Relaxed surfaces of Mg2VO3 (P-3m1)

Miller indices refer to the conventional cell with roughly a = 3.0 Å, c = 7.4 Å. A slab's termination, or an adsorbate's site, needn't be the most stable one. Unless it was free, the lattice is the bulk crystal's, which may come from another functional.

A (10-12) slab with H added as an adsorbate (1 H, 16 Mg, 24 O and 8 V atoms, net moment 1 μB), relaxed in r2SCAN+U with the first 12 atoms held:
49
Lattice="5.9479 0 0 2.974 9.0637 0 0 0 21.0047" pbc="T T F"
O 2.986 5.999 6.016
O 5.96 6 6.017
O 2.989 0.121 6.091
O 5.963 0.121 6.092
Mg 1.488 1.573 6.123
Mg 4.461 1.572 6.123
O 2.969 3.055 6.074
O 5.943 3.056 6.074
Mg 4.459 4.535 6.1
Mg 7.433 4.537 6.1
V 4.495 7.592 6.062
V 7.469 7.591 6.065
Mg 2.964 0.086 8.185
Mg 5.942 0.087 8.186
O 1.484 1.576 8.224
O 4.461 1.577 8.213
Mg 2.964 3.062 8.199
Mg 5.944 3.061 8.196
O 4.429 4.519 8.168
O 7.401 4.52 8.168
V 2.916 6.096 8.176
V 5.89 6.096 8.176
O 4.43 7.682 8.194
O 7.404 7.68 8.19
O 2.981 0.081 10.316
O 5.924 0.081 10.314
Mg 1.493 1.574 10.345
Mg 4.454 1.576 10.272
O 2.999 3.029 10.324
V 1.537 4.613 10.322
V 4.502 4.609 10.335
O 2.993 6.192 10.327
O 5.97 6.193 10.325
Mg 4.457 7.64 10.301
Mg 7.432 7.648 10.319
O 5.953 3.021 10.351
Mg 2.912 0.001 12.41
O 1.465 1.499 12.403
Mg 2.974 6.146 12.425
Mg 5.941 6.159 12.416
O 4.457 7.622 12.419
O 7.432 7.655 12.432
Mg 3.02 9.063 12.405
V 5.987 3.168 12.504
O 4.46 4.708 12.454
O 7.414 4.731 12.452
O 4.459 1.471 12.568
V 2.902 3.15 12.588
H 4.363 1.682 13.548

A (10-12) slab with H added as an adsorbate (1 H, 16 Mg, 24 O and 8 V atoms, net moment 1 μB), relaxed in r2SCAN+U with the first 12 atoms held:
49
Lattice="5.9479 0 0 2.974 9.0637 0 0 0 21.0047" pbc="T T F"
O 2.986 5.999 6.016
O 5.96 6 6.017
O 2.989 0.121 6.091
O 5.963 0.121 6.092
Mg 1.488 1.573 6.123
Mg 4.461 1.572 6.123
O 2.969 3.055 6.074
O 5.943 3.056 6.074
Mg 4.459 4.535 6.1
Mg 7.433 4.537 6.1
V 4.495 7.592 6.062
V 7.469 7.591 6.065
Mg 2.966 0.085 8.185
Mg 5.939 0.084 8.186
O 1.487 1.576 8.213
O 4.458 1.577 8.213
Mg 2.966 3.058 8.198
Mg 5.94 3.055 8.189
O 4.424 4.521 8.161
O 7.402 4.523 8.194
V 2.913 6.098 8.174
V 5.887 6.096 8.18
O 4.428 7.673 8.188
O 7.4 7.674 8.187
O 2.975 0.072 10.292
O 5.943 0.063 10.287
Mg 1.488 1.56 10.314
Mg 4.469 1.569 10.307
O 2.985 3.046 10.32
O 5.961 3.033 10.298
V 4.505 4.615 10.315
O 2.967 6.167 10.334
O 5.966 6.188 10.339
Mg 4.452 7.652 10.315
Mg 7.429 7.653 10.316
V 7.432 4.58 10.358
Mg 2.977 0.085 12.382
Mg 5.961 0.091 12.401
O 1.488 1.543 12.373
O 4.509 1.595 12.376
O 4.44 4.706 12.432
Mg 2.964 6.175 12.411
Mg 5.919 6.179 12.432
O 4.455 7.659 12.428
O 7.43 7.662 12.437
V 2.958 3.118 12.465
V 5.945 3.135 12.537
O 7.371 4.668 12.479
H 5.875 3.069 14.24

A (10-12) slab with H added as an adsorbate (1 H, 16 Mg, 24 O and 8 V atoms, net moment 1 μB), relaxed in r2SCAN+U with the first 12 atoms held:
49
Lattice="5.9479 0 0 2.974 9.0637 0 0 0 21.0047" pbc="T T F"
O 2.986 5.999 6.016
O 5.96 6 6.017
O 2.989 0.121 6.091
O 5.963 0.121 6.092
Mg 1.488 1.573 6.123
Mg 4.461 1.572 6.123
O 2.969 3.055 6.074
O 5.943 3.056 6.074
Mg 4.459 4.535 6.1
Mg 7.433 4.537 6.1
V 4.495 7.592 6.062
V 7.469 7.591 6.065
Mg 2.962 0.09 8.183
Mg 5.943 0.09 8.183
O 1.486 1.574 8.219
O 4.46 1.574 8.216
Mg 2.969 3.059 8.198
Mg 5.941 3.059 8.198
O 4.428 4.523 8.168
O 7.402 4.524 8.167
V 2.919 6.094 8.177
V 5.887 6.095 8.18
O 4.429 7.676 8.191
O 7.403 7.676 8.178
Mg 7.43 7.656 10.235
O 2.977 0.056 10.306
O 5.925 0.056 10.309
Mg 1.485 1.574 10.313
Mg 4.46 1.563 10.329
O 2.997 3.04 10.309
O 5.966 3.041 10.312
V 1.533 4.618 10.33
V 4.511 4.618 10.319
Mg 4.456 7.655 10.334
O 2.977 6.209 10.355
O 5.984 6.208 10.358
Mg 2.907 0.139 12.43
Mg 5.987 0.14 12.435
O 4.436 1.516 12.39
O 1.466 1.554 12.382
O 4.455 7.655 12.41
V 2.935 3.118 12.452
V 5.911 3.111 12.473
O 4.439 4.677 12.455
O 7.417 4.714 12.457
Mg 3.019 6.106 12.456
Mg 5.886 6.1 12.466
O 7.429 7.653 12.593
H 7.428 7.665 13.6

A (10-12) slab with H added as an adsorbate (1 H, 16 Mg, 24 O and 8 V atoms, net moment 1 μB), relaxed in r2SCAN+U with the first 12 atoms held:
49
Lattice="5.9479 0 0 2.974 9.0637 0 0 0 21.0047" pbc="T T F"
O 2.986 5.999 6.016
O 5.96 6 6.017
O 2.989 0.121 6.091
O 5.963 0.121 6.092
Mg 1.488 1.573 6.123
Mg 4.461 1.572 6.123
O 2.969 3.055 6.074
O 5.943 3.056 6.074
Mg 4.459 4.535 6.1
Mg 7.433 4.537 6.1
V 4.495 7.592 6.062
V 7.469 7.591 6.065
Mg 2.967 0.089 8.187
Mg 5.944 0.087 8.185
O 1.491 1.576 8.224
O 4.461 1.577 8.213
Mg 2.967 3.063 8.196
Mg 5.948 3.062 8.198
O 4.428 4.521 8.166
O 7.406 4.52 8.172
V 2.916 6.097 8.176
V 5.892 6.097 8.176
O 4.432 7.682 8.192
O 7.405 7.681 8.19
O 2.982 0.083 10.316
O 5.927 0.081 10.315
Mg 1.482 1.575 10.343
Mg 4.473 1.579 10.274
O 3.007 3.021 10.35
O 5.958 3.031 10.316
V 1.529 4.612 10.332
V 4.506 4.611 10.329
O 2.988 6.194 10.325
O 5.969 6.193 10.327
Mg 4.456 7.641 10.299
Mg 7.429 7.65 10.318
Mg 0.038 0.003 12.406
Mg 2.906 0 12.403
O 1.461 1.501 12.405
O 4.414 4.706 12.446
Mg 5.922 6.148 12.424
Mg 2.958 6.16 12.415
O 4.447 7.624 12.419
O 7.423 7.657 12.431
V 2.853 3.171 12.491
O 7.405 4.733 12.459
O 4.405 1.474 12.565
V 5.946 3.153 12.601
H 4.531 1.699 13.541

A (10-12) slab (16 Mg, 24 O and 8 V atoms), relaxed in r2SCAN+U with the first 12 atoms held:
48
Lattice="5.9479 0 0 2.974 9.0637 0 0 0 21.0047" pbc="T T F"
O 2.986 5.999 6.016
O 5.96 6 6.017
O 2.989 0.121 6.091
O 5.963 0.121 6.092
Mg 1.488 1.573 6.123
Mg 4.461 1.572 6.123
O 2.969 3.055 6.074
O 5.943 3.056 6.074
Mg 4.459 4.535 6.1
Mg 7.433 4.537 6.1
V 4.495 7.592 6.062
V 7.469 7.591 6.065
Mg 2.964 0.086 8.184
Mg 5.939 0.086 8.184
O 1.485 1.578 8.216
O 4.459 1.578 8.216
Mg 2.968 3.057 8.196
Mg 5.942 3.056 8.195
O 4.43 4.52 8.174
O 7.404 4.521 8.174
V 2.919 6.096 8.176
V 5.892 6.096 8.177
O 4.43 7.675 8.186
O 7.403 7.675 8.187
O 2.961 0.069 10.288
O 5.936 0.069 10.288
Mg 1.482 1.562 10.32
Mg 4.456 1.561 10.32
O 2.992 3.037 10.316
O 5.966 3.037 10.316
V 1.53 4.616 10.33
V 4.504 4.615 10.329
O 2.992 6.191 10.331
O 5.966 6.191 10.331
Mg 4.453 7.655 10.31
Mg 7.427 7.655 10.309
Mg 2.959 0.075 12.381
Mg 5.933 0.075 12.381
O 1.456 1.528 12.412
O 4.43 1.528 12.411
V 2.922 3.122 12.437
V 5.897 3.122 12.436
Mg 2.962 6.175 12.406
Mg 5.936 6.175 12.406
O 4.453 7.656 12.432
O 7.426 7.657 12.432
O 4.433 4.711 12.487
O 7.408 4.713 12.488
